Relaxed surfaces of SiSe (Cmcm)

Miller indices refer to the conventional cell with roughly a = 3.5 Å, b = 15.9 Å, c = 28.2 Å. A slab's termination, or an adsorbate's site, needn't be the most stable one. Unless it was free, the lattice is the bulk crystal's, which may come from another functional.

A (010) slab (32 Se and 32 Si atoms), relaxed in r2SCAN+rVV10:
64
Lattice="3.5004 0 0 0 28.4614 0 0 0 32.0736" pbc="T T F"
Se 0 5.206 6.967
Se 0 9.025 6.967
Si 1.75 5.902 8.285
Si 1.75 8.329 8.285
Se 0 1.618 8.709
Se 0 12.613 8.709
Si 1.75 2.312 10.023
Si 1.75 11.919 10.023
Si 1.75 4.657 10.278
Si 1.75 9.574 10.278
Se 0 16.081 10.594
Se 0 26.611 10.594
Se 0 5.295 11.619
Se 0 8.936 11.619
Si 1.75 15.399 11.916
Si 1.75 27.294 11.916
Si 1.75 1.186 12.109
Si 1.75 13.045 12.109
Se 0 19.513 12.414
Se 0 23.18 12.414
Se 0 1.881 13.428
Se 0 12.35 13.428
Si 1.75 18.878 13.754
Si 1.75 23.814 13.754
Si 1.75 16.531 13.998
Si 1.75 26.161 13.998
Se 1.75 5.204 15.003
Se 1.75 9.026 15.003
Se 0 15.829 15.312
Se 0 26.863 15.312
Si 1.75 20.131 15.746
Si 1.75 22.562 15.746
Si 0 5.9 16.327
Si 0 8.331 16.327
Se 1.75 1.599 16.762
Se 1.75 12.632 16.762
Se 0 19.435 17.071
Se 0 23.257 17.071
Si 0 2.301 18.075
Si 0 11.93 18.075
Si 0 4.647 18.319
Si 0 9.583 18.319
Se 1.75 16.112 18.645
Se 1.75 26.58 18.645
Se 1.75 5.282 19.659
Se 1.75 8.949 19.659
Si 0 15.416 19.965
Si 0 27.276 19.965
Si 0 1.168 20.158
Si 0 13.063 20.158
Se 1.75 19.525 20.455
Se 1.75 23.167 20.455
Se 1.75 1.85 21.48
Se 1.75 12.381 21.48
Si 0 18.888 21.796
Si 0 23.804 21.796
Si 0 16.542 22.051
Si 0 26.15 22.051
Se 1.75 15.848 23.365
Se 1.75 26.844 23.365
Si 0 20.132 23.789
Si 0 22.56 23.789
Se 1.75 19.436 25.106
Se 1.75 23.256 25.106
